Relaxed structures: F-43m AlP(110) on I41/amd SrCu2O2(101)

6 cells of AlP(110) on 4 of SrCu2O2(101), with [001] along [010]; the film is strained by −0.8% and −3.1% in the plane and +1.1% along its normal. The learned potential PET-MAD placed the film on the substrate, for up to three pairs of terminations. DFT then relaxed up to 6 Å on each side of the interface, with the rest of the substrate held and the rest of the film rigid, and the same atoms of each slab alone.

The interface (60 Al, 64 Cu, 64 O, 60 P and 32 Sr atoms), relaxed in r2SCAN+rVV10:
280
Lattice="-10.8364 0 0 5.4182 -11.2267 0 0 0 51.2" pbc="T T F"
Sr -7.925 -6.007 6.83
O 0.015 -6.029 6.757
O -8.113 -0.415 6.757
Sr -5.216 -0.394 6.83
O -5.432 -5.99 6.874
Sr -2.948 -6.03 6.862
O -2.723 -0.377 6.874
Sr -0.239 -0.417 6.862
Cu 0.002 -7.832 7.12
Cu -8.125 -2.219 7.12
O -2.706 -7.928 8.279
O 2.709 -7.873 8.281
O -5.419 -2.26 8.281
O 0.003 -2.315 8.279
Cu -1.396 -9.183 8.527
Cu 1.422 -9.146 8.523
Cu 1.313 -3.57 8.527
Cu -6.705 -3.532 8.523
Cu -4.034 -9.139 8.582
Cu 4.045 -9.066 8.581
Cu -5.435 -6.302 8.629
Cu 0.001 -5.936 8.602
Cu -4.082 -3.453 8.581
Cu -1.325 -3.526 8.582
Cu -2.726 -0.689 8.629
Cu -8.126 -0.322 8.602
O -5.445 -10.236 8.964
O 0.031 -10.248 8.973
O -8.096 -4.635 8.973
O -2.736 -4.623 8.964
Sr -2.701 -6.579 10.398
Sr 2.696 -6.583 10.412
O -0.001 -6.53 10.392
Sr -5.431 -0.969 10.412
Sr 0.008 -0.965 10.398
O -8.128 -0.916 10.392
O -5.418 -6.591 10.45
O -2.709 -0.978 10.45
Cu 2.703 -10.465 10.996
Cu -2.702 -10.426 10.99
Cu -5.424 -4.852 10.996
Cu 0.007 -4.813 10.99
Sr -5.428 -8.718 11.551
O -2.685 -8.698 11.581
Sr 0.004 -8.69 11.555
O 2.686 -8.727 11.569
Sr -8.123 -3.077 11.555
O -5.441 -3.114 11.569
Sr -2.719 -3.104 11.551
O 0.024 -3.085 11.581
O -5.418 -10.832 12.754
O 0 -10.832 12.754
O -8.127 -5.218 12.754
O -2.709 -5.218 12.754
Cu -2.709 -9.113 13.354
Cu 2.709 -9.113 13.354
Cu -6.773 -6.306 13.354
Cu -4.064 -6.306 13.354
Cu -1.355 -6.306 13.354
Cu 1.355 -6.306 13.354
Cu -5.418 -3.5 13.354
Cu 0 -3.5 13.354
Cu -9.482 -0.693 13.354
Cu -6.773 -0.693 13.354
Cu -4.064 -0.693 13.354
Cu -1.355 -0.693 13.354
O -5.418 -7.394 13.954
O 0 -7.394 13.954
O -8.127 -1.781 13.954
O -2.709 -1.781 13.954
Sr -5.418 -9.536 15.134
O -2.709 -9.547 15.14
Sr 0 -9.536 15.134
O 2.709 -9.547 15.14
Sr -8.127 -3.922 15.134
O -5.418 -3.934 15.14
Sr -2.709 -3.922 15.134
O 0 -3.934 15.14
Cu -2.709 -7.806 15.727
Cu 2.709 -7.806 15.727
Cu -5.418 -2.192 15.727
Cu 0 -2.192 15.727
Sr -5.418 -6.075 16.32
O -2.709 -6.064 16.314
Sr 0 -6.075 16.32
O 2.709 -6.064 16.314
Sr -8.127 -0.462 16.32
O -5.418 -0.451 16.314
Sr -2.709 -0.462 16.32
O 0 -0.451 16.314
O -5.418 -8.217 17.5
O 0 -8.217 17.5
O -8.127 -2.603 17.5
O -2.709 -2.603 17.5
Cu -4.064 -9.305 18.099
Cu -1.355 -9.305 18.099
Cu 1.355 -9.305 18.099
Cu 4.064 -9.305 18.099
Cu -2.709 -6.498 18.099
Cu 2.709 -6.498 18.099
Cu -6.773 -3.691 18.099
Cu -4.064 -3.691 18.099
Cu -1.355 -3.691 18.099
Cu 1.355 -3.691 18.099
Cu -5.418 -0.885 18.099
Cu 0 -0.885 18.099
O -2.709 -10.393 18.699
O 2.709 -10.393 18.699
O -5.418 -4.779 18.699
O 0 -4.779 18.699
O 2.711 -6.987 19.864
Sr -5.414 -6.944 19.883
Sr 0.013 -6.923 19.933
O -2.711 -6.846 19.896
O -5.406 -1.263 19.903
Sr -2.769 -1.323 19.92
Sr -8.117 -1.236 19.867
O -0.06 -1.229 19.89
Cu -8.11 -5.232 20.343
Cu -5.417 -10.765 20.6
Cu 0.007 -10.794 20.614
O -8.057 -3.449 20.625
Cu -2.757 -5.178 20.668
Sr -0.116 -3.436 20.941
Sr 2.711 -9.136 20.99
Sr -2.68 -9.045 20.977
Sr -5.411 -3.459 21.088
O 0.024 -9.067 21.235
O -5.352 -9.035 21.214
O -2.797 -3.461 21.33
O -2.646 -11.129 22.287
O -0.035 -5.482 22.279
O 2.552 -11.148 22.384
Cu -8.287 -3.349 22.395
O -5.553 -5.442 22.562
Cu -9.559 -0.892 22.747
Cu -6.859 -6.682 22.832
Cu -1.417 -6.577 22.849
Cu -1.465 -1.011 22.782
Cu 1.27 -6.654 22.885
Cu -4.121 -6.525 22.913
Cu -6.8 -1.095 22.928
Cu -4.168 -1.066 23.001
Cu -5.228 -9.19 23.057
Cu 0.151 -9.155 23.091
O 2.633 -7.861 23.064
O -2.789 -7.759 23.082
O -0.07 -2.098 23.056
Cu -2.877 -3.625 23.204
O -5.479 -2.276 23.408
O -8.507 -3.439 24.154
Sr -2.425 -9.729 24.377
Sr 3.135 -9.716 24.441
Sr -0.034 -4.09 24.396
Sr -6.327 -4.189 24.591
O -5.294 -9.587 24.892
Cu -0.187 -7.295 24.932
O -0.034 -9.401 24.973
Cu -8.514 -1.744 24.956
O -2.56 -3.948 25.094
P -3.451 -4.085 26.412
Al -4.761 -9.629 26.546
Al 0.709 -9.585 26.582
P -3.141 -7.912 26.629
P -8.74 -0.358 26.638
P -3.313 -0.318 26.554
P 2.319 -7.895 26.701
Al 0.736 -6.207 26.79
P -8.714 -4.276 26.814
Al -4.387 -6.146 27.096
Al -4.499 -2.107 27.094
Al 1.098 -2.311 27.286
P -5.995 -9.781 28.597
P -0.606 -9.736 28.593
Al -2.045 -4.19 28.61
Al -7.431 -0.353 28.621
Al -2.105 -0.312 28.579
Al -2.057 -7.915 28.698
Al 3.405 -7.949 28.688
P -6.028 -6.025 28.725
P -0.666 -6.045 28.707
Al -7.5 -4.208 28.744
P -6.11 -2.301 28.721
P -0.749 -2.249 28.666
Al -4.754 -9.793 30.61
Al 0.662 -9.746 30.604
P 2.075 -7.881 30.643
Al 0.654 -6.022 30.64
P -3.352 -4.136 30.595
Al 0.638 -2.274 30.633
P -8.756 -0.425 30.601
P -3.341 -0.382 30.612
P -3.364 -7.919 30.657
Al -4.716 -6.028 30.679
P -8.799 -4.145 30.686
Al -4.734 -2.251 30.659
P -6.069 -9.763 32.592
P -0.651 -9.763 32.592
Al -2.04 -7.892 32.593
Al 3.378 -7.892 32.593
P -6.069 -6.021 32.592
P -0.651 -6.021 32.592
Al -7.458 -4.15 32.593
Al -2.04 -4.15 32.593
P -6.069 -2.278 32.592
P -0.651 -2.278 32.592
Al -7.458 -0.407 32.593
Al -2.04 -0.407 32.593
Al -4.749 -9.763 34.544
Al 0.669 -9.763 34.544
P -3.36 -7.892 34.544
P 2.058 -7.892 34.544
Al -4.749 -6.021 34.544
Al 0.669 -6.021 34.544
P -8.779 -4.149 34.544
P -3.36 -4.149 34.544
Al -4.749 -2.279 34.544
Al 0.669 -2.279 34.544
P -8.778 -0.407 34.544
P -3.36 -0.407 34.544
P -6.069 -9.763 36.496
P -0.651 -9.763 36.496
Al -2.04 -7.892 36.496
Al 3.378 -7.892 36.496
P -6.069 -6.021 36.496
P -0.651 -6.021 36.496
Al -7.458 -4.15 36.496
Al -2.04 -4.15 36.496
P -6.069 -2.278 36.496
P -0.651 -2.278 36.496
Al -7.458 -0.407 36.496
Al -2.04 -0.407 36.496
Al -4.749 -9.763 38.449
Al 0.669 -9.763 38.449
P -3.36 -7.892 38.449
P 2.058 -7.892 38.449
Al -4.749 -6.021 38.449
Al 0.669 -6.021 38.449
P -8.779 -4.149 38.449
P -3.36 -4.149 38.449
Al -4.749 -2.279 38.449
Al 0.669 -2.279 38.449
P -8.778 -0.407 38.449
P -3.36 -0.407 38.449
P -6.045 -9.758 40.417
P -0.626 -9.758 40.417
Al -2.021 -7.887 40.371
Al 3.397 -7.887 40.371
P -6.045 -6.016 40.417
P -0.626 -6.016 40.417
Al -7.44 -4.145 40.371
Al -2.021 -4.145 40.371
P -6.045 -2.274 40.417
P -0.626 -2.274 40.417
Al -7.44 -0.403 40.371
Al -2.021 -0.403 40.371
P -3.364 -7.884 42.317
P 2.054 -7.884 42.317
P -8.783 -4.142 42.317
P -3.364 -4.142 42.317
P -8.783 -0.4 42.317
P -3.364 -0.4 42.317
Al -4.754 -9.756 42.432
Al 0.664 -9.756 42.432
Al -4.754 -6.013 42.432
Al 0.664 -6.013 42.432
Al -4.754 -2.271 42.432
Al 0.664 -2.271 42.432
Al -1.632 -7.881 43.854
Al 3.786 -7.881 43.854
Al -7.051 -4.139 43.854
Al -1.632 -4.139 43.854
Al -7.051 -0.397 43.854
Al -1.632 -0.397 43.854
P -5.913 -9.753 44.488
P -0.494 -9.753 44.488
P -5.913 -6.011 44.488
P -0.494 -6.011 44.488
P -5.913 -2.269 44.488
P -0.494 -2.269 44.488

The strained slab of F-43m AlP(110) alone (60 Al and 60 P atoms), relaxed in r2SCAN+rVV10:
120
Lattice="-10.8364 0 0 5.4182 -11.2267 0 0 0 32" pbc="T T F"
P -3.278 -7.881 7.008
P 2.141 -7.881 7.008
P -8.695 -4.139 7.008
P -3.277 -4.138 7.008
P -8.695 -0.396 7.008
P -3.277 -0.396 7.008
Al -4.428 -9.752 7.64
Al 0.991 -9.752 7.64
Al -4.428 -6.009 7.64
Al 0.99 -6.01 7.64
Al -4.428 -2.267 7.641
Al 0.991 -2.268 7.64
Al -2.132 -7.882 9.072
Al 3.286 -7.882 9.072
Al -7.55 -4.14 9.072
Al -2.132 -4.14 9.072
Al -7.55 -0.398 9.072
Al -2.132 -0.398 9.072
P -0.734 -9.753 9.189
P 4.684 -9.753 9.189
P -6.152 -6.011 9.189
P -0.734 -6.011 9.189
P -6.152 -2.269 9.189
P -0.734 -2.269 9.189
Al -4.812 -9.755 11.142
Al 0.606 -9.755 11.142
P -3.409 -7.884 11.095
P 2.009 -7.884 11.095
Al -4.812 -6.012 11.142
Al 0.606 -6.012 11.142
P -8.827 -4.141 11.095
P -3.409 -4.141 11.095
Al -4.812 -2.27 11.142
Al 0.606 -2.27 11.142
P -8.827 -0.399 11.095
P -3.409 -0.399 11.095
P -0.728 -9.757 13.074
P 4.691 -9.757 13.074
Al -2.117 -7.886 13.074
Al 3.302 -7.886 13.074
P -6.146 -6.015 13.074
P -0.728 -6.015 13.074
Al -7.535 -4.144 13.074
Al -2.117 -4.144 13.074
P -6.146 -2.272 13.074
P -0.728 -2.272 13.074
Al -7.535 -0.402 13.074
Al -2.117 -0.402 13.074
Al -4.826 -9.757 15.027
Al 0.593 -9.757 15.027
P -3.437 -7.886 15.026
P 1.982 -7.886 15.026
Al -4.826 -6.015 15.027
Al 0.592 -6.015 15.027
P -3.437 -4.144 15.026
P 1.982 -4.144 15.026
Al -4.826 -2.273 15.027
Al 0.592 -2.273 15.027
P -8.855 -0.401 15.026
P -3.437 -0.401 15.026
P -0.728 -9.757 16.978
P 4.691 -9.757 16.978
Al -2.117 -7.886 16.979
Al 3.302 -7.886 16.979
P -6.146 -6.015 16.978
P -0.728 -6.015 16.978
Al -7.535 -4.144 16.979
Al -2.117 -4.144 16.979
P -6.146 -2.272 16.978
P -0.728 -2.272 16.978
Al -7.535 -0.402 16.979
Al -2.117 -0.402 16.979
Al -4.826 -9.757 18.93
Al 0.593 -9.757 18.93
P -3.437 -7.886 18.93
P 1.982 -7.886 18.93
Al -4.826 -6.015 18.93
Al 0.592 -6.015 18.93
P -3.437 -4.144 18.93
P 1.982 -4.144 18.93
Al -4.826 -2.273 18.93
Al 0.592 -2.273 18.93
P -8.855 -0.401 18.93
P -3.437 -0.401 18.93
P -6.121 -9.752 20.899
P -0.703 -9.752 20.899
Al -2.098 -7.881 20.854
Al 3.32 -7.881 20.854
P -6.121 -6.01 20.899
P -0.703 -6.01 20.899
Al -7.516 -4.139 20.854
Al -2.098 -4.139 20.854
P -6.121 -2.268 20.899
P -0.703 -2.268 20.899
Al -7.516 -0.397 20.854
Al -2.098 -0.397 20.854
P -3.441 -7.878 22.799
P 1.977 -7.878 22.799
P -3.441 -4.136 22.799
P 1.978 -4.136 22.799
P -8.859 -0.394 22.799
P -3.441 -0.394 22.799
Al -4.83 -9.75 22.914
Al 0.588 -9.75 22.914
Al -4.83 -6.008 22.914
Al 0.588 -6.008 22.914
Al -4.83 -2.265 22.914
Al 0.588 -2.265 22.914
Al -1.709 -7.875 24.336
Al 3.709 -7.875 24.336
Al -7.127 -4.133 24.336
Al -1.709 -4.133 24.336
Al -7.127 -0.391 24.336
Al -1.709 -0.391 24.336
P -5.989 -9.747 24.97
P -0.571 -9.747 24.97
P -5.989 -6.005 24.97
P -0.571 -6.005 24.97
P -5.989 -2.263 24.97
P -0.571 -2.263 24.97
